Relaxed structures from a DFT study of Au on Si's site in SiC (P63mc)

They can include metastable forms and reference structures, such as a clean host or a free molecule. Learned potentials proposed many of the starting structures, and made any amorphous part.

A periodic cell (AuC80Si79, charge -3), relaxed in HSE06:
160
Lattice="-6.1558 10.6622 0 7.6948 -2.6655 -10.0772 -12.3116 -5.3311 0" pbc="T T T"
Si -4.6 2.676 -10.06
Si -1.556 2.677 -10.059
Si -3.077 5.31 -10.059
C -6.157 -5.33 -8.193
C -3.075 -5.332 -8.194
C -7.694 -2.667 -8.191
C -4.615 -2.661 -8.194
C -1.537 -2.664 -8.193
C 1.54 -2.662 -8.186
C 4.615 -2.666 -8.196
C -9.236 -0.001 -8.188
C -6.166 0 -8.198
C -3.073 0.007 -8.201
C 0.002 0.001 -8.185
C 3.072 0.002 -8.199
C -10.776 2.665 -8.191
C -7.7 2.658 -8.198
C -4.643 2.65 -8.152
C 1.543 2.664 -8.184
C -6.149 5.332 -8.201
C -0.001 5.331 -8.188
C -1.512 2.654 -8.148
C -3.076 5.359 -8.15
Si -3.076 -3.553 -7.551
Si 0.001 -3.558 -7.559
Si -7.693 -0.89 -7.556
Si -4.616 -0.872 -7.569
Si -1.543 -0.885 -7.559
Si 1.536 -0.889 -7.556
Si 4.608 -0.893 -7.567
Si -9.236 1.78 -7.556
Si -3.078 1.784 -7.555
Si 3.08 1.775 -7.555
Si -7.681 4.436 -7.569
Si -4.612 4.439 -7.555
Si -1.543 4.441 -7.553
Si 1.536 4.442 -7.557
Si -0.004 7.109 -7.557
Si -4.616 -6.218 -7.55
Si -6.153 -3.552 -7.549
Si -6.165 1.772 -7.541
Si 0.006 1.774 -7.538
Si -3.078 7.114 -7.539
C -7.716 -6.229 -5.703
C -9.232 -3.556 -5.662
C -6.157 -3.552 -5.671
C -3.075 -3.552 -5.673
C -10.771 -0.889 -5.66
C -7.696 -0.891 -5.663
C -4.617 -0.865 -5.704
C -1.542 -0.887 -5.663
C 1.532 -0.889 -5.662
C -12.314 1.78 -5.662
C -9.236 1.778 -5.663
C -6.166 1.771 -5.652
C -3.074 1.781 -5.657
C -10.773 4.441 -5.671
C -7.675 4.431 -5.704
C -4.613 4.442 -5.658
C -1.533 4.446 -5.654
C -6.157 7.107 -5.664
C 0.01 1.773 -5.645
C -3.081 7.114 -5.648
Si -6.166 -5.335 -5.022
Si -10.766 -2.668 -5.031
Si -7.683 -2.672 -5.03
Si -4.615 -2.653 -5.023
Si -1.549 -2.671 -5.033
Si -12.309 0.006 -5.035
Si -9.229 0.003 -5.034
Si -6.151 -0.004 -5.029
Si -3.086 0.001 -5.033
Si -0.005 -0.005 -5.03
Si 3.08 -0.006 -5.033
Si -13.854 2.675 -5.029
Si -10.773 2.679 -5.031
Si -7.695 2.673 -5.029
Si -4.621 2.663 -5.038
Si -1.536 2.668 -5.035
Si -9.222 5.328 -5.023
Si -6.159 5.325 -5.034
Si -3.078 5.332 -5.035
Si -4.622 7.996 -5.033
C -7.697 -2.666 -3.15
C -4.612 -2.407 -3.246
C -10.773 2.666 -3.15
C -12.546 5.197 -3.246
C -9.006 5.208 -3.246
C -7.692 7.999 -3.151
C -9.281 -5.327 -3.147
C -10.773 -2.663 -3.144
C -12.303 0.003 -3.147
C -9.235 -0.001 -3.147
C -6.177 0.018 -3.143
C -3.056 0.037 -3.145
C -0.015 0.001 -3.144
C -13.868 2.625 -3.143
C -7.688 2.64 -3.143
C -4.617 2.663 -3.148
C -1.528 2.68 -3.145
C -6.112 5.336 -3.146
C -3.068 5.318 -3.146
C -4.621 7.996 -3.146
Si -7.689 -4.462 -2.531
Si -10.789 -4.447 -2.521
Si -12.305 -1.768 -2.519
Si -9.221 -1.781 -2.522
Si -6.129 -1.782 -2.531
Si -3.098 -1.775 -2.532
Si -13.853 0.878 -2.521
Si -10.767 0.904 -2.523
Si -7.688 0.893 -2.523
Si -4.622 0.88 -2.527
Si -1.542 0.903 -2.521
Si -3.081 3.549 -2.522
Si -15.389 3.556 -2.528
Si -12.324 3.571 -2.53
Si -9.223 3.581 -2.532
Si -6.163 3.557 -2.528
Au -10.78 6.215 -2.534
Si -7.701 6.202 -2.532
Si -4.603 6.215 -2.523
Si -6.169 8.879 -2.522
C -10.778 -4.443 -0.624
C -12.31 -1.774 -0.625
C -9.231 -1.777 -0.625
C -6.149 -1.775 -0.625
C -13.851 0.885 -0.624
C -10.77 0.893 -0.626
C -7.694 0.89 -0.621
C -4.618 0.888 -0.625
C -1.54 0.893 -0.623
C -15.393 3.552 -0.63
C -12.317 3.555 -0.625
C -9.228 3.56 -0.625
C -6.157 3.556 -0.626
C -3.079 3.553 -0.625
C -13.854 6.214 -0.626
C -7.692 6.217 -0.622
C -4.613 6.219 -0.622
C -9.236 8.887 -0.626
C -6.158 8.884 -0.623
C -10.772 6.219 -0.357
Si -13.849 -2.665 0.001
Si -10.768 -2.665 -0.002
Si -7.678 -2.673 -0.016
Si -12.307 0.005 -0.001
Si -9.231 0.002 -0.004
Si -6.155 -0.01 -0.005
Si -3.082 -0.011 -0.008
Si -0.003 -0.001 -0.002
Si -13.847 2.672 -0.009
Si -10.77 2.685 -0.016
Si -7.703 2.672 -0.005
Si -4.624 2.664 -0.008
Si -15.383 5.331 -0.009
Si -6.164 5.334 -0.004
Si -3.077 5.331 -0.001
Si -7.709 7.989 -0.011
Si -4.618 7.998 -0.004

A periodic cell (AuC80Si79, charge -1, net moment 2 μB), relaxed in HSE06:
160
Lattice="-6.1558 10.6622 0 7.6948 -2.6655 -10.0772 -12.3116 -5.3311 0" pbc="T T T"
Si 1.534 2.666 -10.076
Si -4.612 2.668 -10.031
Si -1.544 2.669 -10.028
Si -3.077 5.324 -10.03
C -6.157 -5.33 -8.196
C -3.074 -5.332 -8.197
C -7.696 -2.665 -8.193
C -4.615 -2.661 -8.196
C -1.536 -2.663 -8.193
C 1.54 -2.663 -8.185
C 4.615 -2.667 -8.193
C -9.236 0 -8.187
C -6.164 0.001 -8.195
C -3.074 0.007 -8.195
C 0.002 0.001 -8.184
C 3.073 0.002 -8.196
C -10.775 2.664 -8.193
C -7.699 2.659 -8.195
C 1.542 2.664 -8.183
C -6.149 5.332 -8.196
C -0.001 5.331 -8.184
C -4.642 2.652 -8.142
C -1.513 2.654 -8.138
C -3.076 5.358 -8.14
Si -4.616 -6.221 -7.566
Si -6.156 -3.551 -7.566
Si -3.074 -3.551 -7.567
Si 0.001 -3.555 -7.559
Si -7.695 -0.89 -7.559
Si -4.617 -0.874 -7.574
Si -1.54 -0.886 -7.559
Si 1.536 -0.889 -7.557
Si 4.609 -0.892 -7.574
Si -9.236 1.778 -7.559
Si 3.08 1.777 -7.558
Si -7.684 4.437 -7.574
Si 1.537 4.442 -7.555
Si -0.003 7.109 -7.558
Si -6.167 1.772 -7.539
Si -3.077 1.781 -7.546
Si 0.01 1.772 -7.534
Si -4.614 4.442 -7.546
Si -1.54 4.443 -7.543
Si -3.079 7.118 -7.536
C -7.713 -6.228 -5.698
C -9.231 -3.555 -5.663
C -6.158 -3.551 -5.68
C -3.074 -3.551 -5.68
C -10.772 -0.889 -5.659
C -7.695 -0.89 -5.663
C -4.617 -0.866 -5.699
C -1.541 -0.887 -5.662
C 1.534 -0.889 -5.662
C -12.313 1.78 -5.662
C -9.236 1.778 -5.663
C -6.165 1.773 -5.65
C -3.075 1.78 -5.652
C -10.772 4.441 -5.679
C -7.677 4.433 -5.698
C -4.615 4.443 -5.653
C -6.157 7.108 -5.663
C 0.009 1.773 -5.643
C -1.535 4.446 -5.649
C -3.081 7.115 -5.647
Si -6.166 -5.335 -5.073
Si -4.616 -2.651 -5.074
Si -9.222 5.327 -5.073
Si -10.767 -2.666 -5.032
Si -7.689 -2.668 -5.039
Si -1.544 -2.667 -5.04
Si -12.309 0.004 -5.035
Si -9.232 0.002 -5.038
Si -6.154 -0.001 -5.038
Si -3.082 0.003 -5.04
Si -0.002 -0.003 -5.032
Si 3.077 -0.003 -5.043
Si -10.774 2.673 -5.039
Si -7.696 2.669 -5.038
Si -4.62 2.664 -5.036
Si -1.535 2.667 -5.033
Si -6.156 5.328 -5.04
Si -3.077 5.333 -5.034
Si -4.621 7.998 -5.034
Si -1.542 8.002 -5.037
C -4.615 -2.461 -3.259
C -12.492 5.229 -3.257
C -9.056 5.232 -3.256
C -9.261 -5.333 -3.153
C -10.771 -2.664 -3.145
C -7.695 -2.666 -3.15
C -12.306 0.003 -3.147
C -9.233 0.001 -3.149
C -6.164 0.014 -3.149
C -3.068 0.022 -3.149
C -0.008 -0.001 -3.145
C -13.864 2.646 -3.148
C -10.773 2.668 -3.149
C -7.687 2.653 -3.149
C -4.616 2.666 -3.147
C -1.533 2.673 -3.145
C -6.132 5.331 -3.149
C -3.074 5.326 -3.146
C -7.695 7.997 -3.15
C -4.622 7.996 -3.146
Si -10.784 -4.444 -2.519
Si -7.711 -4.447 -2.52
Si -12.307 -1.772 -2.518
Si -9.229 -1.777 -2.519
Si -6.156 -1.766 -2.519
Si -3.075 -1.763 -2.52
Si -13.852 0.882 -2.519
Si -10.769 0.894 -2.519
Si -7.692 0.891 -2.519
Si -4.618 0.889 -2.52
Si -1.538 0.898 -2.518
Si -12.323 3.545 -2.518
Si -15.394 3.553 -2.522
Si -9.224 3.55 -2.518
Si -6.156 3.555 -2.52
Si -3.078 3.553 -2.519
Au -10.775 6.221 -2.466
Si -7.68 6.217 -2.518
Si -4.608 6.218 -2.518
Si -6.161 8.883 -2.516
C -10.775 -4.443 -0.625
C -12.31 -1.775 -0.626
C -9.229 -1.776 -0.625
C -6.147 -1.778 -0.622
C -13.851 0.888 -0.625
C -10.77 0.893 -0.625
C -7.692 0.891 -0.622
C -4.617 0.889 -0.624
C -1.54 0.89 -0.624
C -15.394 3.553 -0.628
C -12.315 3.56 -0.621
C -9.23 3.562 -0.621
C -6.157 3.556 -0.625
C -3.079 3.554 -0.625
C -13.848 6.215 -0.623
C -7.698 6.216 -0.619
C -4.617 6.219 -0.622
C -9.239 8.883 -0.622
C -6.16 8.883 -0.622
C -10.772 6.218 -0.343
Si -10.769 -2.665 -0.005
Si -7.684 -2.669 -0.007
Si -12.309 0.004 -0.004
Si -9.231 0.002 -0.004
Si -6.154 -0.004 0
Si -3.081 -0.006 -0.004
Si -0.002 -0.002 -0.003
Si -13.851 2.67 -0.005
Si -10.77 2.678 -0.006
Si -7.697 2.67 0.001
Si -4.62 2.666 -0.005
Si -1.538 2.667 -0.004
Si -15.387 5.329 -0.005
Si -3.079 5.332 -0.002
Si -7.704 7.992 -0.001
Si -4.619 7.997 -0.001

A periodic cell (AuC80Si79, net moment 3 μB), relaxed in HSE06:
160
Lattice="-6.1558 10.6622 0 7.6948 -2.6655 -10.0772 -12.3116 -5.3311 0" pbc="T T T"
Si 1.539 -2.662 -10.076
Si 0.003 0 -10.076
Si 1.543 2.664 -10.075
Si -0.001 5.331 -10.076
Si -4.64 2.653 -10.049
Si -1.516 2.654 -10.047
Si -3.077 5.356 -10.047
C -6.157 -5.331 -8.191
C -3.076 -5.332 -8.192
C -7.696 -2.666 -8.19
C -4.616 -2.662 -8.192
C -1.538 -2.664 -8.191
C 1.539 -2.664 -8.187
C 4.616 -2.667 -8.192
C -9.235 0 -8.188
C -6.162 0 -8.194
C -3.075 0.004 -8.194
C 0.001 0 -8.186
C 3.073 0.002 -8.194
C -10.775 2.665 -8.19
C -7.698 2.661 -8.194
C -4.63 2.658 -8.163
C -1.525 2.66 -8.161
C 1.541 2.665 -8.185
C -6.151 5.332 -8.194
C -3.077 5.345 -8.162
C 0 5.331 -8.187
Si -4.617 -6.221 -7.564
Si -6.157 -3.552 -7.563
Si -3.076 -3.552 -7.564
Si 0 -3.554 -7.559
Si -7.696 -0.89 -7.558
Si -4.617 -0.879 -7.572
Si -1.539 -0.887 -7.558
Si 1.537 -0.889 -7.557
Si 4.609 -0.891 -7.571
Si -9.236 1.777 -7.558
Si -3.077 1.778 -7.551
Si 3.079 1.776 -7.557
Si -7.687 4.438 -7.572
Si -4.617 4.443 -7.552
Si 1.539 4.442 -7.556
Si -0.002 7.109 -7.557
Si -6.165 1.772 -7.549
Si 0.009 1.773 -7.543
Si -1.536 4.445 -7.549
Si -3.079 7.117 -7.546
C -7.714 -6.23 -5.687
C -9.233 -3.555 -5.662
C -6.157 -3.552 -5.669
C -3.076 -3.552 -5.67
C -10.772 -0.889 -5.661
C -7.695 -0.889 -5.663
C -4.617 -0.867 -5.688
C -1.541 -0.888 -5.663
C 1.533 -0.89 -5.663
C -12.313 1.778 -5.662
C -9.235 1.778 -5.663
C -6.159 1.775 -5.659
C -3.075 1.781 -5.66
C 0.005 1.775 -5.653
C -10.773 4.441 -5.669
C -7.676 4.433 -5.688
C -4.613 4.442 -5.66
C -1.535 4.445 -5.657
C -6.157 7.107 -5.663
C -3.082 7.109 -5.656
Si -6.172 -5.339 -5.077
Si -4.616 -2.647 -5.077
Si -9.218 5.323 -5.077
Si -10.77 -2.665 -5.035
Si -7.695 -2.666 -5.039
Si -1.54 -2.665 -5.04
Si -12.31 0.002 -5.037
Si -9.233 0 -5.038
Si -6.157 0.002 -5.04
Si -3.077 0.006 -5.041
Si -0.003 -0.001 -5.036
Si 3.071 -0.002 -5.042
Si -10.773 2.667 -5.039
Si -7.694 2.664 -5.04
Si -4.617 2.665 -5.039
Si -1.536 2.668 -5.036
Si -6.151 5.33 -5.041
Si -3.076 5.331 -5.037
Si -4.62 7.997 -5.037
Si -1.544 7.994 -5.039
C -9.266 -5.334 -3.153
C -4.615 -2.444 -3.233
C -6.165 0.019 -3.152
C -3.067 0.028 -3.151
C -13.868 2.64 -3.151
C -7.682 2.649 -3.152
C -4.615 2.666 -3.15
C -12.508 5.219 -3.233
C -9.04 5.223 -3.233
C -6.126 5.329 -3.152
C -10.774 -2.664 -3.147
C -7.698 -2.665 -3.149
C -12.308 0.001 -3.148
C -9.234 0 -3.149
C -0.009 0.001 -3.148
C -10.773 2.664 -3.149
C -1.533 2.674 -3.148
C -3.073 5.324 -3.149
C -7.693 7.999 -3.149
C -4.621 7.995 -3.149
Si -10.789 -4.442 -2.519
Si -7.734 -4.441 -2.516
Si -12.309 -1.773 -2.518
Si -9.236 -1.776 -2.519
Si -6.173 -1.751 -2.515
Si -3.058 -1.746 -2.516
Si -13.853 0.875 -2.519
Si -10.771 0.887 -2.519
Si -7.695 0.889 -2.518
Si -4.618 0.892 -2.52
Si -1.536 0.902 -2.518
Si -12.329 3.521 -2.516
Si -9.219 3.527 -2.515
Si -15.396 3.551 -2.521
Si -6.151 3.553 -2.52
Si -3.077 3.552 -2.519
Au -10.774 6.219 -2.531
Si -7.658 6.223 -2.515
Si -4.603 6.218 -2.518
Si -6.156 8.887 -2.518
C -10.777 -4.442 -0.625
C -12.311 -1.775 -0.625
C -9.233 -1.777 -0.624
C -6.155 -1.773 -0.623
C -13.851 0.886 -0.624
C -10.772 0.89 -0.625
C -7.695 0.889 -0.623
C -4.618 0.889 -0.625
C -1.539 0.891 -0.624
C -15.393 3.553 -0.627
C -12.316 3.551 -0.623
C -9.23 3.554 -0.623
C -6.156 3.555 -0.625
C -3.078 3.554 -0.625
C -13.856 6.217 -0.624
C -7.69 6.219 -0.622
C -4.614 6.219 -0.623
C -9.233 8.889 -0.624
C -6.157 8.885 -0.623
C -10.773 6.22 -0.4
Si -10.773 -2.665 -0.003
Si -7.692 -2.665 -0.003
Si -12.311 0.001 -0.002
Si -9.233 0.001 -0.001
Si -3.078 0.003 -0.002
Si -0.002 0 -0.001
Si -13.856 2.663 -0.003
Si -10.771 2.668 -0.003
Si -4.618 2.667 -0.003
Si -1.539 2.668 -0.002
Si -15.395 5.328 -0.003
Si -3.078 5.33 -0.001
Si -4.618 7.996 0

A periodic cell (AuC80Si79, charge +1, net moment 2 μB), relaxed in HSE06:
160
Lattice="-6.1558 10.6622 0 7.6948 -2.6655 -10.0772 -12.3116 -5.3311 0" pbc="T T T"
Si -0.004 -5.33 -10.075
Si 1.54 -2.66 -10.074
Si 0.007 -0.001 -10.075
Si 1.549 2.663 -10.073
Si 0.006 5.331 -10.07
Si -4.651 2.654 -10.044
Si -1.504 2.654 -10.042
Si -3.077 5.362 -10.038
C -6.158 -5.332 -8.194
C -3.076 -5.332 -8.194
C -7.697 -2.665 -8.193
C -4.616 -2.664 -8.194
C -1.536 -2.663 -8.193
C 1.539 -2.665 -8.188
C 4.616 -2.668 -8.193
C -9.235 0 -8.188
C -6.16 0 -8.192
C -3.076 0.004 -8.192
C 0.001 0 -8.188
C 3.074 0.001 -8.195
C -10.775 2.665 -8.19
C -7.698 2.66 -8.193
C -4.628 2.66 -8.163
C -1.527 2.661 -8.161
C 1.542 2.665 -8.186
C -6.151 5.332 -8.193
C -3.077 5.343 -8.161
C 0.001 5.332 -8.185
Si -4.617 -6.221 -7.569
Si -6.161 -3.552 -7.576
Si -3.072 -3.553 -7.575
Si 0.001 -3.553 -7.56
Si -7.698 -0.89 -7.561
Si -4.618 -0.883 -7.576
Si -1.537 -0.888 -7.56
Si 1.537 -0.888 -7.559
Si 4.609 -0.891 -7.576
Si -9.237 1.777 -7.559
Si -3.077 1.776 -7.551
Si 3.079 1.776 -7.56
Si -7.688 4.437 -7.575
Si 1.54 4.442 -7.555
Si 0 7.11 -7.558
Si -6.166 1.771 -7.55
Si 0.011 1.772 -7.544
Si -4.618 4.444 -7.55
Si -1.534 4.445 -7.547
Si -3.079 7.118 -7.546
C -7.716 -6.229 -5.689
C -9.235 -3.555 -5.664
C -6.163 -3.552 -5.679
C -3.07 -3.553 -5.679
C -10.772 -0.888 -5.662
C -7.697 -0.889 -5.665
C -4.617 -0.874 -5.681
C -1.54 -0.889 -5.665
C 1.533 -0.89 -5.665
C -12.312 1.78 -5.662
C -9.235 1.78 -5.663
C -6.157 1.773 -5.659
C -3.076 1.777 -5.659
C 0.004 1.775 -5.655
C -10.773 4.445 -5.669
C -7.674 4.432 -5.689
C -4.612 4.44 -5.66
C -1.535 4.444 -5.657
C -6.155 7.106 -5.665
C -3.08 7.109 -5.657
Si -6.176 -5.335 -5.096
Si -4.617 -2.665 -5.112
Si -9.214 5.325 -5.095
Si -7.701 -2.664 -5.046
Si -1.533 -2.664 -5.045
Si -12.309 0.002 -5.038
Si -9.236 0.002 -5.041
Si -6.16 -0.002 -5.046
Si -3.074 0.001 -5.046
Si -0.002 -0.001 -5.038
Si 3.067 0 -5.046
Si -10.774 2.668 -5.043
Si -7.693 2.663 -5.047
Si -4.616 2.663 -5.039
Si -1.536 2.666 -5.038
Si 1.539 2.667 -5.038
Si -6.146 5.33 -5.043
Si -3.074 5.331 -5.038
Si -4.618 7.998 -5.038
Si -1.543 7.996 -5.045
C -9.272 -5.333 -3.155
C -7.709 -2.663 -3.152
C -4.618 -2.496 -3.239
C -9.235 0.005 -3.151
C -6.156 0.006 -3.156
C -3.079 0.008 -3.155
C -0.01 0 -3.15
C -13.866 2.658 -3.155
C -7.678 2.657 -3.156
C -4.612 2.662 -3.151
C -1.538 2.667 -3.15
C -12.512 5.259 -3.24
C -9.032 5.255 -3.239
C -6.118 5.327 -3.154
C -3.069 5.328 -3.151
C -7.684 7.996 -3.152
C -4.618 7.995 -3.15
C -10.777 -2.663 -3.149
C -12.308 0.004 -3.15
C -10.772 2.676 -3.149
Si -10.794 -4.438 -2.519
Si -7.758 -4.431 -2.51
Si -12.313 -1.773 -2.519
Si -9.247 -1.77 -2.518
Si -6.198 -1.762 -2.503
Si -3.036 -1.761 -2.504
Si -13.849 0.881 -2.518
Si -10.773 0.89 -2.518
Si -7.699 0.886 -2.516
Si -4.616 0.89 -2.516
Si -1.536 0.895 -2.517
Si -12.327 3.524 -2.509
Si -9.218 3.524 -2.508
Si -15.4 3.556 -2.519
Si -6.143 3.554 -2.518
Si -3.075 3.553 -2.519
Au -10.772 6.199 -2.535
Si -7.633 6.229 -2.508
Si -4.596 6.221 -2.517
Si -6.147 8.89 -2.516
C -10.779 -4.441 -0.626
C -12.312 -1.775 -0.627
C -9.235 -1.775 -0.626
C -6.155 -1.777 -0.622
C -13.85 0.889 -0.626
C -10.771 0.893 -0.626
C -7.694 0.889 -0.625
C -4.617 0.887 -0.625
C -1.54 0.889 -0.626
C -15.393 3.554 -0.627
C -12.316 3.557 -0.622
C -9.229 3.557 -0.622
C -6.154 3.555 -0.626
C -3.078 3.554 -0.626
C -13.861 6.22 -0.623
C -7.685 6.22 -0.62
C -4.613 6.221 -0.624
C -9.233 8.883 -0.622
C -6.156 8.886 -0.623
C -10.772 6.219 -0.404
Si -10.775 -2.665 -0.005
Si -12.311 0.001 -0.006
Si -9.233 0.002 -0.002
Si -3.077 0.004 0
Si -0.003 0 0
Si -13.859 2.663 -0.002
Si -10.772 2.668 0.001
Si -4.616 2.667 -0.004
Si -1.539 2.667 -0.005
Si -15.401 5.327 -0.001
Si -3.077 5.331 -0.003
Si -4.618 7.996 0.001

A periodic cell (AuC80Si79, charge -1, net moment 2 μB), relaxed in HSE06:
160
Lattice="-6.1558 10.6622 0 7.6948 -2.6655 -10.0772 -12.3116 -5.3311 0" pbc="T T T"
Si -4.612 2.668 -10.033
Si -1.544 2.669 -10.031
Si -3.077 5.324 -10.032
C -6.157 -5.33 -8.199
C -3.075 -5.332 -8.199
C -7.696 -2.666 -8.196
C -4.615 -2.661 -8.199
C -1.536 -2.663 -8.196
C 1.54 -2.663 -8.188
C 4.615 -2.667 -8.196
C -9.236 -0.001 -8.19
C -6.164 0.001 -8.198
C -3.074 0.007 -8.198
C 0.002 0.001 -8.187
C 3.073 0.002 -8.199
C -10.775 2.663 -8.195
C -7.699 2.659 -8.197
C 1.542 2.664 -8.185
C -6.149 5.332 -8.198
C -0.001 5.33 -8.187
C -4.642 2.651 -8.144
C -1.513 2.653 -8.141
C -3.076 5.358 -8.143
Si -4.616 -6.221 -7.568
Si -6.156 -3.551 -7.569
Si -3.074 -3.552 -7.569
Si 0.001 -3.556 -7.562
Si -7.695 -0.89 -7.561
Si -4.617 -0.875 -7.577
Si -1.54 -0.886 -7.561
Si 1.536 -0.889 -7.56
Si 4.609 -0.892 -7.576
Si -9.236 1.778 -7.561
Si 3.08 1.776 -7.561
Si -7.684 4.437 -7.576
Si 1.537 4.442 -7.558
Si -0.003 7.108 -7.56
Si -6.167 1.771 -7.541
Si -3.077 1.781 -7.548
Si 0.01 1.772 -7.536
Si -4.614 4.441 -7.549
Si -1.54 4.443 -7.545
Si -3.079 7.118 -7.539
C -7.713 -6.228 -5.701
C -9.232 -3.555 -5.665
C -6.158 -3.551 -5.682
C -3.074 -3.551 -5.683
C -10.772 -0.889 -5.662
C -7.695 -0.89 -5.666
C -4.617 -0.866 -5.701
C -1.541 -0.888 -5.665
C 1.534 -0.889 -5.665
C -12.313 1.779 -5.664
C -9.236 1.778 -5.665
C -6.165 1.772 -5.653
C -3.075 1.78 -5.654
C -10.772 4.44 -5.682
C -7.677 4.432 -5.7
C -4.615 4.443 -5.655
C -1.535 4.446 -5.651
C -6.157 7.107 -5.665
C 0.009 1.773 -5.646
C -3.081 7.115 -5.649
Si -6.166 -5.336 -5.075
Si -4.616 -2.651 -5.077
Si -9.222 5.326 -5.075
Si -10.767 -2.667 -5.035
Si -7.689 -2.669 -5.042
Si -1.544 -2.668 -5.042
Si -12.309 0.004 -5.037
Si -9.232 0.001 -5.04
Si -6.154 -0.002 -5.04
Si -3.082 0.002 -5.042
Si -0.002 -0.003 -5.035
Si 3.077 -0.004 -5.045
Si -10.774 2.672 -5.041
Si -7.696 2.668 -5.04
Si -4.62 2.664 -5.039
Si -1.535 2.667 -5.036
Si -6.156 5.328 -5.043
Si -3.077 5.333 -5.036
Si -4.621 7.997 -5.036
Si -1.542 8.002 -5.04
C -4.615 -2.461 -3.261
C -12.492 5.228 -3.259
C -9.055 5.232 -3.258
C -9.261 -5.333 -3.155
C -7.695 -2.666 -3.152
C -9.233 0.001 -3.151
C -6.164 0.013 -3.151
C -3.068 0.022 -3.152
C -13.864 2.646 -3.151
C -10.772 2.668 -3.152
C -7.686 2.653 -3.151
C -6.132 5.331 -3.152
C -7.695 7.997 -3.152
C -10.771 -2.664 -3.148
C -12.306 0.003 -3.149
C -0.008 -0.002 -3.147
C -4.616 2.665 -3.149
C -1.533 2.673 -3.147
C -3.073 5.326 -3.148
C -4.622 7.996 -3.149
Si -10.784 -4.444 -2.522
Si -7.711 -4.448 -2.523
Si -12.307 -1.772 -2.521
Si -9.229 -1.777 -2.521
Si -6.156 -1.767 -2.521
Si -3.075 -1.764 -2.522
Si -13.852 0.881 -2.521
Si -10.769 0.894 -2.522
Si -7.692 0.89 -2.521
Si -4.618 0.888 -2.522
Si -1.539 0.897 -2.52
Si -12.323 3.545 -2.521
Si -9.224 3.549 -2.52
Si -15.394 3.553 -2.524
Si -6.156 3.555 -2.522
Si -3.078 3.552 -2.521
Au -10.774 6.22 -2.469
Si -7.68 6.216 -2.52
Si -4.608 6.218 -2.52
Si -6.162 8.883 -2.519
C -10.775 -4.444 -0.628
C -12.31 -1.775 -0.628
C -9.23 -1.777 -0.627
C -6.148 -1.778 -0.624
C -13.851 0.888 -0.627
C -10.77 0.893 -0.627
C -7.692 0.89 -0.625
C -4.617 0.889 -0.627
C -1.54 0.889 -0.626
C -15.394 3.552 -0.631
C -12.315 3.559 -0.624
C -9.23 3.562 -0.624
C -6.157 3.555 -0.627
C -3.079 3.554 -0.627
C -13.848 6.214 -0.625
C -7.698 6.216 -0.621
C -4.617 6.219 -0.625
C -9.239 8.882 -0.625
C -6.16 8.883 -0.624
C -10.773 6.218 -0.345
Si -10.77 -2.665 -0.007
Si -7.684 -2.669 -0.009
Si -12.309 0.004 -0.007
Si -9.231 0.002 -0.006
Si -6.154 -0.004 -0.002
Si -3.081 -0.007 -0.006
Si -0.002 -0.002 -0.005
Si -13.851 2.67 -0.008
Si -10.77 2.678 -0.009
Si -7.697 2.67 -0.002
Si -4.62 2.666 -0.007
Si -1.538 2.666 -0.006
Si -15.387 5.329 -0.007
Si -6.16 5.332 -0.001
Si -3.079 5.332 -0.005
Si -7.704 7.992 -0.003
Si -4.619 7.996 -0.003
